Relaxed surfaces of NiRuSb6 (Pn-3)

Miller indices refer to the conventional cell with roughly a = 9.2 Å. A slab's termination, or an adsorbate's site, needn't be the most stable one. Unless it was free, the lattice is the bulk crystal's, which may come from another functional.

A (100) slab (8 Ni, 8 Ru and 48 Sb atoms), relaxed in r2SCAN with the first 32 atoms held:
64
Lattice="9.2273 0 0 0 9.2273 0 0 0 31.4437" pbc="T T F"
Sb 3.118 1.441 11.844
Sb 6.11 1.441 11.824
Sb 3.118 7.786 11.824
Sb 6.11 7.786 11.844
Sb 0.01 3.118 13.275
Sb 3.173 4.604 13.33
Sb 6.055 4.624 13.33
Sb 9.217 6.11 13.275
Ni 2.307 2.307 14.141
Ru 6.92 2.307 14.141
Ru 2.307 6.92 14.141
Ni 6.92 6.92 14.141
Sb 1.441 0.01 14.951
Sb 4.604 1.496 15.006
Sb 4.624 7.731 15.006
Sb 7.786 9.217 14.951
Sb 1.496 3.173 16.437
Sb 7.731 6.055 16.437
Sb 7.731 3.173 16.457
Sb 1.496 6.055 16.457
Sb 7.786 0.01 17.943
Sb 4.624 1.496 17.888
Sb 4.604 7.731 17.888
Sb 1.441 9.217 17.943
Ru 2.307 2.307 18.754
Ni 6.92 2.307 18.754
Ni 2.307 6.92 18.754
Ru 6.92 6.92 18.754
Sb 9.217 3.118 19.62
Sb 3.173 4.624 19.565
Sb 6.055 4.604 19.565
Sb 0.01 6.11 19.62
Sb 7.627 2.909 7.19
Sb 1.6 6.318 7.19
Sb 1.289 3.403 7.318
Sb 7.939 5.824 7.318
Sb 4.634 1.436 8.705
Sb 4.594 7.791 8.705
Sb 7.87 0.027 9.063
Sb 1.358 9.2 9.063
Ru 2.309 2.338 9.438
Ru 6.919 6.89 9.438
Ni 6.918 2.297 9.593
Ni 2.309 6.93 9.593
Sb 3.173 4.63 10.321
Sb 6.054 4.597 10.321
Sb 9.21 3.135 10.372
Sb 0.018 6.092 10.372
Sb 3.162 1.416 21.013
Sb 6.1 1.46 21.024
Sb 3.128 7.767 21.024
Sb 6.066 7.811 21.013
Sb 0.004 3.141 22.582
Sb 3.168 4.587 22.56
Sb 6.059 4.64 22.56
Sb 9.223 6.086 22.582
Ni 2.347 2.247 23.175
Ni 6.88 6.98 23.175
Ru 6.845 2.265 23.298
Ru 2.382 6.962 23.298
Sb 1.384 0.033 23.771
Sb 7.843 9.195 23.771
Sb 4.553 1.484 24.134
Sb 4.674 7.743 24.134

A (100) slab (8 Ni, 8 Ru and 48 Sb atoms), relaxed in r2SCAN:
64
Lattice="9.2273 0 0 0 9.2273 0 0 0 32.8947" pbc="T T F"
Sb 1.593 4.548 7.878
Sb 7.634 4.679 7.878
Sb 4.641 1.472 8.658
Sb 4.586 7.756 8.658
Sb 1.394 0.003 8.956
Sb 7.833 9.224 8.956
Ru 2.327 2.386 9.442
Ru 6.9 6.841 9.442
Ni 6.906 2.343 9.57
Ni 2.321 6.885 9.57
Sb 9.21 3.133 10.341
Sb 0.017 6.095 10.341
Sb 3.204 4.647 10.449
Sb 6.023 4.58 10.449
Sb 6.09 1.427 11.818
Sb 3.128 1.476 11.793
Sb 3.137 7.8 11.818
Sb 6.1 7.751 11.793
Sb 0.012 3.11 13.27
Sb 9.215 6.117 13.27
Sb 3.169 4.597 13.44
Sb 6.059 4.63 13.44
Ni 2.305 2.308 14.146
Ru 6.922 2.299 14.145
Ru 2.305 6.928 14.145
Ni 6.923 6.92 14.146
Sb 1.441 0.017 14.947
Sb 7.786 9.21 14.947
Sb 4.601 1.487 15.007
Sb 4.626 7.74 15.007
Sb 1.481 3.166 16.439
Sb 7.746 6.061 16.439
Sb 7.746 3.166 16.456
Sb 1.481 6.061 16.456
Sb 7.786 0.017 17.947
Sb 4.626 1.487 17.887
Sb 4.601 7.74 17.887
Sb 1.441 9.21 17.947
Ni 6.923 2.308 18.748
Ni 2.305 6.92 18.748
Ru 2.305 2.299 18.75
Ru 6.922 6.928 18.75
Sb 3.169 4.63 19.455
Sb 6.059 4.597 19.455
Sb 9.215 3.11 19.625
Sb 0.012 6.117 19.625
Sb 3.137 1.427 21.077
Sb 6.1 1.476 21.102
Sb 3.128 7.751 21.102
Sb 6.09 7.8 21.077
Sb 3.204 4.58 22.446
Sb 6.023 4.647 22.446
Sb 0.017 3.133 22.554
Sb 9.21 6.095 22.554
Ni 2.321 2.343 23.324
Ni 6.906 6.885 23.324
Ru 6.9 2.386 23.452
Ru 2.327 6.841 23.452
Sb 7.833 0.003 23.938
Sb 1.394 9.224 23.938
Sb 4.586 1.472 24.237
Sb 4.641 7.756 24.237
Sb 7.634 4.548 25.017
Sb 1.593 4.679 25.017

A (110) slab (8 Ni, 8 Ru and 48 Sb atoms), relaxed in r2SCAN with the first 22 atoms held:
64
Lattice="9.2273 0 0 0 13.0494 0 0 0 26.4576" pbc="T T F"
Ru 2.307 3.262 11.537
Ni 6.92 3.262 11.537
Ru 2.307 9.787 11.537
Ni 6.92 9.787 11.537
Sb 6.11 1.026 12.549
Sb 7.731 7.551 12.549
Sb 3.118 1.012 12.563
Sb 1.496 7.536 12.563
Sb 9.217 3.223 12.723
Sb 4.624 9.748 12.723
Sb 3.173 4.327 13.749
Sb 6.055 4.313 13.735
Sb 7.786 10.838 13.735
Sb 1.441 10.852 13.749
Ni 2.307 0 14.8
Ru 6.92 0 14.8
Sb 0.01 1.186 14.761
Sb 0.01 5.339 14.839
Ni 2.307 6.525 14.8
Ru 6.92 6.525 14.8
Sb 4.604 7.71 14.761
Sb 4.604 11.864 14.839
Sb 7.892 4.356 7.209
Sb 5.949 10.881 7.209
Sb 1.56 4.429 7.329
Sb 3.054 10.953 7.329
Sb 4.574 1.164 8.332
Ru 6.977 6.522 8.348
Sb 0.04 7.689 8.332
Ru 6.864 13.047 8.348
Ni 2.352 0.032 8.525
Sb 4.586 5.687 8.499
Ni 2.261 6.557 8.525
Sb 0.027 12.212 8.499
Sb 1.437 2.246 9.299
Sb 7.783 2.276 9.278
Sb 3.177 8.77 9.299
Sb 6.058 8.801 9.278
Sb 4.613 3.406 10.305
Sb 0 9.931 10.305
Sb 7.699 5.479 10.521
Sb 6.142 12.004 10.521
Sb 1.406 5.473 10.551
Sb 3.208 11.997 10.551
Sb 3.161 2.183 15.813
Sb 6.014 2.19 15.789
Sb 1.453 8.708 15.813
Sb 7.827 8.715 15.789
Sb 0.03 3.29 16.943
Sb 4.583 9.814 16.943
Sb 3.138 5.582 17.105
Sb 6.126 5.628 17.142
Sb 1.476 12.107 17.105
Sb 7.715 12.153 17.142
Ni 6.921 3.247 17.823
Ni 6.92 9.772 17.823
Ru 2.436 3.186 18.015
Ru 2.178 9.711 18.015
Sb 4.78 3.169 18.862
Sb 9.06 9.693 18.862
Sb 1.379 1.087 19.163
Sb 7.679 1.187 19.155
Sb 3.235 7.611 19.163
Sb 6.162 7.711 19.155

A (301) slab (16 Ni, 16 Ru and 96 Sb atoms), relaxed in r2SCAN with the first 44 atoms held:
128
Lattice="9.2273 0 0 0 29.1793 0 0 0 26.2757" pbc="T T F"
Sb 9.217 2.423 11.074
Sb 6.11 7.206 11.139
Sb 4.624 17.012 11.074
Sb 7.731 21.796 11.139
Sb 3.118 7.2 11.158
Sb 1.496 21.789 11.158
Sb 0.01 12.088 11.258
Sb 4.604 26.677 11.258
Ru 2.307 2.918 12.152
Ni 6.92 2.918 12.152
Ru 2.307 17.508 12.152
Ni 6.92 17.508 12.152
Sb 0.01 8.338 13.046
Sb 4.604 22.927 13.046
Sb 3.118 13.226 13.146
Sb 1.496 27.815 13.146
Sb 4.624 3.413 13.23
Sb 6.11 13.219 13.165
Sb 9.217 18.003 13.23
Sb 7.731 27.809 13.165
Sb 7.786 4.84 13.647
Ni 2.307 7.295 13.611
Ru 6.92 7.295 13.611
Sb 3.173 9.73 13.568
Sb 6.055 9.749 13.574
Sb 6.055 19.43 13.647
Ni 2.307 21.884 13.611
Ru 6.92 21.884 13.611
Sb 1.441 24.32 13.568
Sb 7.786 24.339 13.574
Sb 1.441 4.859 13.654
Sb 3.173 19.449 13.654
Sb 9.217 11.176 13.992
Sb 4.624 25.766 13.992
Sb 1.496 1.364 14.076
Sb 7.731 1.37 14.057
Sb 3.118 15.953 14.076
Sb 6.11 15.96 14.057
Sb 4.604 6.252 14.176
Sb 0.01 20.841 14.176
Ru 2.307 11.672 15.07
Ni 6.92 11.672 15.07
Ru 2.307 26.261 15.07
Ni 6.92 26.261 15.07
Sb 7.616 10.148 7.241
Sb 6.225 24.738 7.241
Sb 4.563 5.447 7.327
Sb 0.05 20.036 7.327
Sb 1.291 10.382 7.384
Sb 3.323 24.972 7.384
Ru 6.849 4.368 7.841
Ru 6.992 18.958 7.841
Sb 5.987 1.903 7.883
Sb 3.078 1.965 7.904
Sb 7.854 16.492 7.883
Sb 1.535 16.554 7.904
Ni 2.343 4.434 8.001
Sb 1.357 6.705 8.019
Sb 7.821 6.765 7.99
Ni 2.271 19.024 8.001
Sb 3.256 21.295 8.019
Sb 6.02 21.354 7.99
Sb 4.632 8.219 8.186
Sb 9.209 22.809 8.186
Sb 7.906 12.919 8.255
Sb 1.585 13.131 8.264
Sb 5.935 27.508 8.255
Sb 3.029 27.72 8.264
Sb 0.009 3.674 8.424
Sb 4.605 18.264 8.424
Ru 2.31 8.788 9.165
Ru 2.304 23.378 9.165
Ni 6.909 8.733 9.292
Ni 6.932 23.323 9.292
Sb 4.595 14.199 10.087
Sb 0.018 28.788 10.087
Sb 3.211 4.435 10.288
Sb 6.121 4.433 10.266
Sb 9.207 9.29 10.291
Sb 1.403 19.025 10.288
Sb 7.72 19.023 10.266
Sb 4.634 23.879 10.291
Ru 6.909 13.143 10.638
Ru 6.932 27.732 10.638
Sb 3.158 0.963 10.661
Sb 6.045 1 10.655
Sb 3.168 10.714 10.722
Sb 6.046 10.686 10.717
Ni 2.313 13.136 10.727
Sb 1.455 15.553 10.661
Sb 7.795 15.59 10.655
Sb 1.445 25.304 10.722
Sb 7.795 25.275 10.717
Ni 2.3 27.726 10.727
Sb 4.634 2.546 16.083
Sb 1.478 7.501 16.059
Sb 7.75 7.565 16.074
Sb 4.621 12.228 16.085
Sb 9.207 17.135 16.083
Sb 3.136 22.091 16.059
Sb 6.091 22.155 16.074
Sb 9.22 26.817 16.085
Sb 1.367 13.789 16.196
Sb 3.246 28.379 16.196
Sb 7.852 13.676 16.296
Sb 5.989 28.265 16.296
Ni 2.307 1.475 16.378
Ni 2.307 16.065 16.378
Ru 6.997 1.412 16.463
Sb 7.832 3.843 16.455
Sb 1.486 3.883 16.457
Ru 6.844 16.001 16.463
Sb 6.009 18.432 16.455
Sb 3.128 18.473 16.457
Sb 4.62 5.382 16.942
Sb 9.221 19.972 16.942
Sb 0.076 0.396 17.01
Sb 4.537 14.986 17.01
Sb 1.394 10.235 17.093
Sb 7.693 10.313 17.099
Sb 3.22 24.825 17.093
Sb 6.148 24.902 17.099
Ni 6.995 5.811 17.632
Ni 6.845 20.401 17.632
Ru 2.179 5.869 17.853
Ru 2.435 20.459 17.853
Sb 9.079 5.968 18.77
Sb 4.762 20.557 18.77

A (201) slab (12 Ni, 12 Ru and 72 Sb atoms), relaxed in r2SCAN with the first 37 atoms held:
96
Lattice="9.2273 0 0 0 20.6328 0 0 0 27.5586" pbc="T T F"
Sb 1.496 9.032 11.337
Sb 0.01 1.982 11.37
Sb 7.731 9.023 11.355
Sb 4.624 6.884 11.885
Sb 4.624 13.749 12.095
Sb 1.496 11.601 12.643
Sb 7.731 11.61 12.625
Sb 0.01 18.65 12.61
Sb 1.441 15.121 12.72
Sb 7.786 15.103 12.711
Ru 2.307 7.221 13.022
Ni 6.92 7.221 13.022
Ni 2.307 17.538 13.022
Ru 6.92 17.538 13.022
Sb 3.173 19.955 13.324
Sb 6.055 19.973 13.333
Sb 3.118 2.842 13.4
Sb 6.11 2.833 13.418
Sb 4.604 16.425 13.433
Sb 9.217 0.694 13.948
Sb 9.217 7.559 14.159
Sb 3.118 5.411 14.707
Sb 6.11 5.42 14.689
Sb 4.604 12.461 14.673
Sb 3.173 8.931 14.783
Sb 6.055 8.913 14.774
Ru 2.307 1.032 15.085
Ni 6.92 1.032 15.085
Ni 2.307 11.348 15.085
Ru 6.92 11.348 15.085
Sb 1.441 13.765 15.387
Sb 7.786 13.783 15.396
Sb 0.01 10.236 15.497
Sb 1.496 17.285 15.463
Sb 7.731 17.276 15.481
Sb 4.624 15.137 16.011
Sb 4.624 1.37 16.222
Sb 1.418 0.768 7.243
Sb 7.743 0.655 7.258
Sb 4.79 19.446 8.107
Sb 7.927 3.256 8.526
Sb 1.618 3.385 8.524
Sb 1.565 6.861 8.648
Sb 0.057 10.406 8.557
Sb 7.886 6.829 8.66
Ru 7.005 9.266 8.942
Ru 2.458 19.724 8.934
Ni 2.29 9.306 9.065
Ni 6.928 19.728 9.123
Sb 6.222 15.082 9.178
Sb 3.298 15.196 9.211
Sb 4.62 8.499 9.429
Sb 3.259 11.561 9.417
Sb 6.027 11.6 9.438
Sb 9.21 13.011 9.874
Sb 0.04 19.936 9.97
Sb 4.597 4.257 10.503
Sb 6.136 17.686 10.526
Sb 3.157 17.734 10.56
Sb 3.169 0.737 10.703
Sb 6.02 0.737 10.716
Ru 6.9 3.151 10.938
Ru 2.304 13.432 10.899
Ni 2.308 3.114 10.999
Ni 6.922 13.376 11.009
Sb 1.459 5.516 11.259
Sb 7.805 5.555 11.281
Sb 1.402 19.902 16.717
Sb 7.721 19.907 16.732
Sb 7.817 2.732 16.812
Sb 0.006 6.245 16.834
Sb 1.47 2.774 16.869
Ni 2.334 5.165 17.025
Ru 6.857 5.114 17.07
Ni 6.909 15.507 17.093
Ru 2.301 15.438 17.205
Sb 6.022 7.524 17.402
Sb 3.141 7.555 17.405
Sb 4.545 4.082 17.522
Sb 3.142 11.182 17.534
Sb 6.093 11.26 17.56
Sb 0.004 8.933 18.094
Sb 9.202 15.881 18.208
Sb 6.012 17.283 18.646
Sb 3.254 17.326 18.654
Sb 4.587 20.388 18.655
Ni 6.857 9.299 18.849
Sb 6.177 13.846 18.95
Sb 3.249 13.727 18.965
Ni 2.257 19.563 18.978
Ru 2.444 9.312 19.078
Ru 6.981 19.613 19.129
Sb 1.567 1.34 19.438
Sb 7.899 1.396 19.424
Sb 0.039 18.483 19.512
Sb 4.775 9.275 19.999

A (100) slab (16 Ni, 16 Ru and 96 Sb atoms), relaxed in r2SCAN:
128
Lattice="9.2273 0 0 0 18.4546 0 0 0 32.8947" pbc="T T F"
Sb 7.613 2.907 7.219
Sb 1.615 6.321 7.219
Sb 1.283 3.401 7.323
Sb 7.944 5.826 7.323
Sb 4.637 1.464 8.711
Sb 4.591 7.763 8.711
Sb 4.681 10.684 8.764
Sb 4.546 16.998 8.764
Sb 7.866 0.02 9.035
Sb 1.362 9.207 9.035
Sb 7.833 9.261 9.1
Sb 1.394 18.421 9.1
Ru 2.318 2.338 9.445
Ru 6.909 6.889 9.445
Ni 6.908 2.287 9.617
Ni 2.319 6.94 9.617
Ru 2.382 11.482 9.578
Ru 6.846 16.2 9.578
Ni 6.883 11.46 9.716
Ni 2.345 16.222 9.716
Sb 9.225 12.372 10.229
Sb 0.003 15.31 10.229
Sb 3.178 4.641 10.345
Sb 6.049 4.587 10.345
Sb 6.065 13.821 10.301
Sb 3.162 13.861 10.301
Sb 9.206 3.124 10.368
Sb 0.022 6.103 10.368
Sb 3.151 1.491 11.839
Sb 6.076 7.736 11.839
Sb 6.105 1.433 11.854
Sb 3.122 7.794 11.854
Sb 6.052 10.619 11.885
Sb 3.111 10.679 11.862
Sb 6.116 17.003 11.862
Sb 3.175 17.063 11.885
Sb 9.226 12.34 13.157
Sb 0.002 15.342 13.157
Sb 0.021 3.122 13.279
Sb 3.172 4.607 13.347
Sb 6.056 4.621 13.347
Sb 9.206 6.105 13.279
Sb 3.167 13.832 13.293
Sb 6.06 13.849 13.293
Ni 2.284 11.544 14.128
Ru 6.919 11.533 14.136
Ru 2.308 16.148 14.136
Ni 6.943 16.138 14.128
Ni 2.31 2.318 14.154
Ru 6.933 2.304 14.153
Ru 2.295 6.923 14.153
Ni 6.917 6.909 14.154
Sb 1.449 0.01 14.953
Sb 4.61 1.491 15.009
Sb 4.618 7.736 15.009
Sb 1.428 9.243 14.954
Sb 7.778 9.217 14.953
Sb 4.594 10.741 15.018
Sb 4.633 16.941 15.018
Sb 7.799 18.439 14.954
Sb 1.486 12.395 16.419
Sb 7.735 12.404 16.439
Sb 1.493 15.277 16.439
Sb 7.742 15.287 16.419
Sb 1.493 3.177 16.456
Sb 7.742 3.167 16.476
Sb 1.486 6.06 16.476
Sb 7.735 6.05 16.456
Sb 7.799 0.016 17.941
Sb 4.633 1.514 17.876
Sb 4.594 7.714 17.876
Sb 1.428 9.212 17.941
Sb 7.778 9.238 17.941
Sb 4.618 10.718 17.886
Sb 4.61 16.963 17.886
Sb 1.449 18.444 17.941
Ru 2.295 11.532 18.742
Ni 6.917 11.546 18.741
Ni 2.31 16.136 18.741
Ru 6.933 16.15 18.742
Ru 2.308 2.306 18.759
Ni 6.943 2.317 18.767
Ni 2.284 6.91 18.767
Ru 6.919 6.921 18.759
Sb 3.172 13.848 19.548
Sb 6.056 13.834 19.548
Sb 3.167 4.622 19.601
Sb 6.06 4.605 19.601
Sb 9.206 12.349 19.615
Sb 0.021 15.332 19.615
Sb 0.002 3.113 19.737
Sb 9.226 6.114 19.737
Sb 3.175 1.391 21.01
Sb 6.116 1.452 21.033
Sb 3.111 7.776 21.033
Sb 6.052 7.836 21.01
Sb 3.122 10.661 21.041
Sb 6.105 17.021 21.041
Sb 6.076 10.718 21.056
Sb 3.151 16.964 21.056
Sb 0.022 12.351 22.527
Sb 3.178 13.814 22.55
Sb 6.049 13.868 22.55
Sb 9.206 15.33 22.527
Sb 3.162 4.594 22.594
Sb 6.065 4.634 22.594
Sb 0.003 3.144 22.666
Sb 9.225 6.083 22.666
Ni 2.345 2.233 23.179
Ni 6.883 6.994 23.179
Ru 6.846 2.255 23.317
Ru 2.382 6.973 23.317
Ni 2.319 11.514 23.277
Ni 6.908 16.168 23.277
Ru 6.909 11.566 23.45
Ru 2.318 16.116 23.45
Sb 1.394 0.034 23.795
Sb 7.833 9.194 23.795
Sb 1.362 9.248 23.859
Sb 7.866 18.434 23.859
Sb 4.546 1.456 24.13
Sb 4.681 7.771 24.13
Sb 4.591 10.692 24.184
Sb 4.637 16.99 24.184
Sb 7.944 12.628 25.572
Sb 1.283 15.054 25.572
Sb 1.615 12.134 25.676
Sb 7.613 15.548 25.676
